Relaxed crystal structures

Mg3VO4 (P4/mmm), relaxed in r2SCAN+U:
{"group": "P4/mmm", "cell": {"a": 3, "c": 8.474}, "sites": [["V", "1a", 0, 0, 0], ["Mg", "2h", 0.5, 0.5, 0.2516], ["Mg", "1b", 0, 0, 0.5], ["O", "1c", 0.5, 0.5, 0], ["O", "2g", 0, 0, 0.2546], ["O", "1d", 0.5, 0.5, 0.5]]}
